Relaxed structures: Pnma Ca2Sn(101) on Pna21 ZnSiN2(100)

1 cell of Ca2Sn(101) on 2 of ZnSiN2(100), with [010] along [001]; the film is strained by +0.8% and −0.4% in the plane and +0.0% along its normal. The learned potential PET-MAD placed the film on the substrate, for up to three pairs of terminations. DFT then relaxed up to 6 Å on each side of the interface, with the rest of the substrate held and the rest of the film rigid, and the same atoms of each slab alone.

The interface (32 Ca, 56 N, 28 Si, 16 Sn and 28 Zn atoms), relaxed in r2SCAN+rVV10:
160
Lattice="5.0186 0 0 0 12.4886 0 0 0 53.76" pbc="T T F"
N 0.488 5.348 6.524
N 0.488 11.592 6.524
N 0.771 2.506 6.834
Zn 2.351 5.465 6.759
N 0.771 8.75 6.834
Zn 2.351 11.71 6.759
Si 2.385 2.41 7.083
Si 2.385 8.655 7.083
N 3.296 3.793 7.301
N 3.296 10.037 7.301
Zn 5.017 0.754 7.352
Si 0.037 3.984 7.376
Zn 5.017 6.998 7.352
Si 0.037 10.228 7.376
N 3.017 0.945 7.644
N 3.017 7.189 7.644
N 0.461 4.049 9.127
N 0.461 10.294 9.127
Si 2.495 0.766 9.344
Zn 2.489 3.928 9.327
Si 2.495 7.011 9.344
Zn 2.489 10.172 9.327
N 0.776 0.621 9.409
N 0.776 6.866 9.409
N 3.289 5.623 9.981
N 3.289 11.867 9.981
Zn 0.011 2.342 10.106
Si 0.016 5.458 10.055
Zn 0.011 8.586 10.106
Si 0.016 11.703 10.055
N 2.993 2.179 10.242
N 2.993 8.423 10.242
N 0.476 5.296 11.736
N 0.476 11.54 11.736
Si 2.506 2.341 11.92
Zn 2.51 5.467 11.863
Si 2.506 8.585 11.92
Zn 2.51 11.712 11.863
N 0.771 2.505 12.009
N 0.771 8.749 12.009
N 3.28 3.739 12.591
N 3.28 9.984 12.591
Zn 0 0.777 12.736
Si 5.015 3.903 12.68
Zn 0 7.021 12.736
Si 5.015 10.148 12.68
N 2.985 0.948 12.863
N 2.985 7.193 12.863
N 0.476 4.071 14.351
N 0.476 10.315 14.351
Si 2.506 0.781 14.534
Zn 2.51 3.899 14.478
Si 2.506 7.025 14.534
Zn 2.51 10.143 14.478
N 0.771 0.617 14.623
N 0.771 6.862 14.623
N 3.28 5.627 15.206
N 3.28 11.871 15.206
Si 5.015 5.463 15.294
Si 5.015 11.707 15.294
Zn 0 2.345 15.351
Zn 0 8.589 15.351
N 2.985 2.174 15.478
N 2.985 8.418 15.478
N 0.476 5.296 16.965
N 0.476 11.54 16.965
Si 2.506 2.341 17.149
Zn 2.51 5.467 17.092
Si 2.506 8.585 17.149
Zn 2.51 11.712 17.092
N 0.771 2.505 17.238
N 0.771 8.749 17.238
N 3.28 3.739 17.82
N 3.28 9.984 17.82
Si 5.015 3.903 17.909
Si 5.015 10.148 17.909
Zn 0 0.777 17.965
Zn 0 7.021 17.965
N 2.985 0.948 18.092
N 2.985 7.193 18.092
N 0.476 4.058 19.593
N 0.48 10.311 19.575
Zn 2.511 3.882 19.712
Si 2.506 7.032 19.742
Zn 2.515 10.16 19.718
Si 2.512 0.797 19.789
N 0.771 6.878 19.835
N 0.768 0.647 19.86
N 3.285 5.624 20.39
N 3.283 11.881 20.45
Si 5.017 5.483 20.487
Si 5.017 11.713 20.495
Zn 5.011 2.335 20.633
Zn 0.007 8.589 20.614
N 2.987 8.418 20.674
N 2.967 2.2 20.764
N 0.526 11.514 22.131
N 0.507 5.346 22.153
Zn 2.524 5.53 22.233
Si 2.551 8.507 22.363
Zn 2.544 11.703 22.421
Si 2.556 2.314 22.499
N 0.804 8.711 22.54
N 0.785 2.478 22.67
N 3.313 9.92 23.025
N 3.29 3.802 23.091
Si 5.004 3.987 23.054
Si 0 10.159 23.092
Zn 5.003 0.605 23.261
N 2.999 7.143 23.343
N 3.035 0.938 23.393
Zn 0.01 7.038 23.406
Ca 2.871 5.321 25.016
Ca 2.858 8.87 25.17
Ca 0.419 2.541 25.499
Sn 0.436 11.137 25.502
Ca 2.926 0.187 25.559
Sn 0.361 6.641 26.281
Sn 2.893 2.593 27.698
Ca 0.369 9.276 27.845
Ca 0.378 4.295 28.437
Ca 0.379 0.37 28.697
Ca 2.882 6.898 28.681
Sn 2.883 10.324 29.287
Sn 0.375 6.302 30.842
Ca 2.888 3.631 30.97
Ca 0.377 9.651 31.246
Ca 2.888 12.374 31.645
Sn 0.377 1.692 32.191
Ca 2.886 7.17 32.507
Ca 0.378 4.53 33.552
Sn 2.888 10.003 33.874
Ca 0.378 11.81 34.417
Ca 2.887 2.046 34.817
Ca 0.379 8.061 35.096
Sn 2.889 5.396 35.219
Sn 0.375 1.21 36.928
Ca 2.888 11.028 37.057
Ca 0.377 4.56 37.333
Ca 2.888 7.283 37.731
Sn 0.377 9.09 38.278
Ca 2.886 2.078 38.594
Ca 0.378 11.927 39.639
Sn 2.888 4.912 39.961
Ca 0.378 6.719 40.503
Ca 2.887 9.444 40.903
Ca 0.379 2.97 41.182
Sn 2.889 0.305 41.305
Sn 0.376 8.666 42.889
Ca 2.889 6.033 43.153
Ca 0.377 11.932 43.426
Ca 2.885 2.147 43.869
Sn 0.375 4.001 44.499
Ca 2.886 9.522 44.58
Ca 0.375 6.975 45.629
Sn 2.881 12.294 46.081
Ca 0.373 1.496 46.656
Ca 2.877 4.651 46.701
Sn 2.884 7.781 47.155
Ca 0.376 10.099 47.232

The strained slab of Pnma Ca2Sn(101) alone (32 Ca and 16 Sn atoms), relaxed in r2SCAN+rVV10:
48
Lattice="5.0186 0 0 0 12.4886 0 0 0 35.84" pbc="T T F"
Ca 2.891 9.121 6.721
Sn 0.382 11.416 6.846
Ca 0.381 2.051 7.33
Ca 2.889 5.233 7.333
Sn 0.379 6.913 7.869
Ca 2.891 12.22 8.367
Ca 0.381 9.662 9.398
Sn 2.89 2.72 9.465
Ca 0.381 4.566 10.098
Ca 2.89 7.255 10.59
Ca 0.382 0.661 10.839
Sn 2.891 10.505 11.097
Sn 0.38 6.385 12.686
Ca 2.893 3.714 12.815
Ca 0.382 9.734 13.09
Ca 2.893 12.457 13.489
Sn 0.382 1.775 14.035
Ca 2.89 7.253 14.351
Ca 0.383 4.613 15.396
Sn 2.893 10.087 15.719
Ca 0.383 11.893 16.261
Ca 2.892 2.13 16.661
Ca 0.384 8.145 16.94
Sn 2.893 5.479 17.063
Sn 0.38 1.294 18.772
Ca 2.893 11.111 18.901
Ca 0.382 4.643 19.177
Ca 2.893 7.366 19.575
Sn 0.382 9.173 20.122
Ca 2.89 2.162 20.438
Ca 0.383 12.011 21.483
Sn 2.893 4.995 21.805
Ca 0.383 6.802 22.348
Ca 2.892 9.527 22.747
Ca 0.384 3.053 23.026
Sn 2.893 0.388 23.149
Sn 0.381 8.75 24.733
Ca 2.894 6.116 24.997
Ca 0.382 12.015 25.27
Ca 2.89 2.231 25.713
Sn 0.38 4.085 26.343
Ca 2.89 9.606 26.424
Ca 0.38 7.058 27.473
Sn 2.886 12.378 27.925
Ca 0.378 1.579 28.5
Ca 2.882 4.735 28.545
Sn 2.889 7.864 28.999
Ca 0.381 10.182 29.076
